Relaxed structures: CaYRh4Ge4

In CaYRh4Ge4, one Y atom in 4 was replaced by Sc or Zr. All runs used one cell of 40 atoms, in which the atoms and the lattice relaxed.

CaYRh4Ge4 (P4/mmm), relaxed in r2SCAN:
{"group": "P4/mmm", "cell": {"a": 4.128, "c": 10.34}, "sites": [["Ca", "1a", 0, 0, 0], ["Ge", "2g", 0, 0, 0.3776], ["Ge", "2h", 0.5, 0.5, 0.1261], ["Rh", "4i", 0, 0.5, 0.253], ["Y", "1d", 0.5, 0.5, 0.5]]}

CaYRh4Ge4 (P4/mmm), relaxed in PBEsol:
{"group": "P4/mmm", "cell": {"a": 4.099, "c": 10.296}, "sites": [["Ca", "1a", 0, 0, 0], ["Ge", "2g", 0, 0, 0.3783], ["Ge", "2h", 0.5, 0.5, 0.1249], ["Rh", "4i", 0, 0.5, 0.2529], ["Y", "1d", 0.5, 0.5, 0.5]]}

CaYRh4Ge4 (P4/mmm), relaxed in r2SCAN+D3(BJ)-ATM:
{"group": "P4/mmm", "cell": {"a": 4.116, "c": 10.3}, "sites": [["Ca", "1a", 0, 0, 0], ["Ge", "2g", 0, 0, 0.3779], ["Ge", "2h", 0.5, 0.5, 0.1254], ["Rh", "4i", 0, 0.5, 0.2528], ["Y", "1d", 0.5, 0.5, 0.5]]}

CaYRh4Ge4 (P4/mmm), relaxed in HSE06:
{"group": "P4/mmm", "cell": {"a": 4.119, "c": 10.32}, "sites": [["Ca", "1a", 0, 0, 0], ["Ge", "2g", 0, 0, 0.3768], ["Ge", "2h", 0.5, 0.5, 0.1268], ["Rh", "4i", 0, 0.5, 0.2531], ["Y", "1d", 0.5, 0.5, 0.5]]}

CaYRh4Ge4 (P4/mmm), relaxed in HSEsol:
{"group": "P4/mmm", "cell": {"a": 4.084, "c": 10.236}, "sites": [["Ca", "1a", 0, 0, 0], ["Ge", "2g", 0, 0, 0.3771], ["Ge", "2h", 0.5, 0.5, 0.1262], ["Rh", "4i", 0, 0.5, 0.2529], ["Y", "1d", 0.5, 0.5, 0.5]]}

Sc substituting for Y in CaYRh4Ge4 (P4/mmm), 1 in 4, relaxed in r2SCAN:
{"group": "I4/mmm", "cell": {"a": 8.238, "c": 20.648}, "sites": [["Ca", "8f", 0.25, 0.25, 0.25], ["Ge", "4e", 0, 0, 0.1867], ["Ge", "4e", 0, 0, 0.3125], ["Ge", "8g", 0, 0.5, 0.1865], ["Ge", "16m", 0.2486, 0.2486, 0.4394], ["Rh", "16n", 0, 0.2489, 0.3768], ["Rh", "16n", 0, 0.2499, 0.1229], ["Sc", "2b", 0, 0, 0.5], ["Y", "2a", 0, 0, 0], ["Y", "4c", 0, 0.5, 0]]}

Sc substituting for Y in CaYRh4Ge4 (P4/mmm), 1 in 4, relaxed in PBEsol:
{"group": "I4/mmm", "cell": {"a": 8.181, "c": 20.564}, "sites": [["Ca", "8f", 0.25, 0.25, 0.25], ["Ge", "4e", 0, 0, 0.1873], ["Ge", "4e", 0, 0, 0.312], ["Ge", "8g", 0, 0.5, 0.1872], ["Ge", "16m", 0.2488, 0.2488, 0.4397], ["Rh", "16n", 0, 0.249, 0.3767], ["Rh", "16n", 0, 0.2499, 0.1231], ["Sc", "2b", 0, 0, 0.5], ["Y", "2a", 0, 0, 0], ["Y", "4c", 0, 0.5, 0]]}

Sc substituting for Y in CaYRh4Ge4 (P4/mmm), 1 in 4, relaxed in r2SCAN+D3(BJ)-ATM:
{"group": "I4/mmm", "cell": {"a": 8.212, "c": 20.568}, "sites": [["Ca", "8f", 0.25, 0.25, 0.25], ["Ge", "4e", 0, 0, 0.187], ["Ge", "4e", 0, 0, 0.3121], ["Ge", "8g", 0, 0.5, 0.1869], ["Ge", "16m", 0.2486, 0.2486, 0.4395], ["Rh", "16n", 0, 0.2489, 0.3766], ["Rh", "16n", 0, 0.2499, 0.1231], ["Sc", "2b", 0, 0, 0.5], ["Y", "2a", 0, 0, 0], ["Y", "4c", 0, 0.5, 0]]}

Sc substituting for Y in CaYRh4Ge4 (P4/mmm), 1 in 4, relaxed in HSE06:
{"group": "I4/mmm", "cell": {"a": 8.222, "c": 20.595}, "sites": [["Ca", "8f", 0.25, 0.25, 0.25], ["Ge", "4e", 0, 0, 0.1864], ["Ge", "4e", 0, 0, 0.313], ["Ge", "8g", 0, 0.5, 0.1861], ["Ge", "16m", 0.2489, 0.2489, 0.439], ["Rh", "16n", 0, 0.2489, 0.377], ["Rh", "16n", 0, 0.2498, 0.123], ["Sc", "2b", 0, 0, 0.5], ["Y", "2a", 0, 0, 0], ["Y", "4c", 0, 0.5, 0]]}

Zr substituting for Y in CaYRh4Ge4 (P4/mmm), 1 in 4, relaxed in r2SCAN:
{"group": "I4/mmm", "cell": {"a": 8.218, "c": 20.678}, "sites": [["Ca", "8f", 0.25, 0.25, 0.25], ["Ge", "4e", 0, 0, 0.1861], ["Ge", "4e", 0, 0, 0.3113], ["Ge", "8g", 0, 0.5, 0.1866], ["Ge", "16m", 0.247, 0.247, 0.4397], ["Rh", "16n", 0, 0.2481, 0.376], ["Rh", "16n", 0, 0.2502, 0.1224], ["Y", "2a", 0, 0, 0], ["Y", "4c", 0, 0.5, 0], ["Zr", "2b", 0, 0, 0.5]]}

Zr substituting for Y in CaYRh4Ge4 (P4/mmm), 1 in 4, relaxed in PBEsol:
{"group": "I4/mmm", "cell": {"a": 8.163, "c": 20.59}, "sites": [["Ca", "8f", 0.25, 0.25, 0.25], ["Ge", "4e", 0, 0, 0.1866], ["Ge", "4e", 0, 0, 0.3108], ["Ge", "8g", 0, 0.5, 0.1872], ["Ge", "16m", 0.2471, 0.2471, 0.44], ["Rh", "16n", 0, 0.2481, 0.376], ["Rh", "16n", 0, 0.2503, 0.1225], ["Y", "2a", 0, 0, 0], ["Y", "4c", 0, 0.5, 0], ["Zr", "2b", 0, 0, 0.5]]}

Zr substituting for Y in CaYRh4Ge4 (P4/mmm), 1 in 4, relaxed in r2SCAN+D3(BJ)-ATM:
{"group": "I4/mmm", "cell": {"a": 8.194, "c": 20.597}, "sites": [["Ca", "8f", 0.25, 0.25, 0.25], ["Ge", "4e", 0, 0, 0.1864], ["Ge", "4e", 0, 0, 0.311], ["Ge", "8g", 0, 0.5, 0.187], ["Ge", "16m", 0.247, 0.247, 0.4398], ["Rh", "16n", 0, 0.2481, 0.3759], ["Rh", "16n", 0, 0.2503, 0.1225], ["Y", "2a", 0, 0, 0], ["Y", "4c", 0, 0.5, 0], ["Zr", "2b", 0, 0, 0.5]]}

Zr substituting for Y in CaYRh4Ge4 (P4/mmm), 1 in 4, relaxed in HSE06:
{"group": "I4/mmm", "cell": {"a": 8.205, "c": 20.609}, "sites": [["Ca", "8f", 0.25, 0.25, 0.25], ["Ge", "4e", 0, 0, 0.1856], ["Ge", "4e", 0, 0, 0.3116], ["Ge", "8g", 0, 0.5, 0.1861], ["Ge", "16m", 0.2466, 0.2466, 0.4393], ["Rh", "16n", 0, 0.248, 0.3759], ["Rh", "16n", 0, 0.2502, 0.1222], ["Y", "2a", 0, 0, 0], ["Y", "4c", 0, 0.5, 0], ["Zr", "2b", 0, 0, 0.5]]}

Zr substituting for Y in CaYRh4Ge4 (P4/mmm), 1 in 4, relaxed in HSEsol:
{"group": "I4/mmm", "cell": {"a": 8.134, "c": 20.446}, "sites": [["Ca", "8f", 0.25, 0.25, 0.25], ["Ge", "4e", 0, 0, 0.1859], ["Ge", "4e", 0, 0, 0.3113], ["Ge", "8g", 0, 0.5, 0.1865], ["Ge", "16m", 0.2467, 0.2467, 0.4395], ["Rh", "16n", 0, 0.248, 0.3759], ["Rh", "16n", 0, 0.2502, 0.1224], ["Y", "2a", 0, 0, 0], ["Y", "4c", 0, 0.5, 0], ["Zr", "2b", 0, 0, 0.5]]}
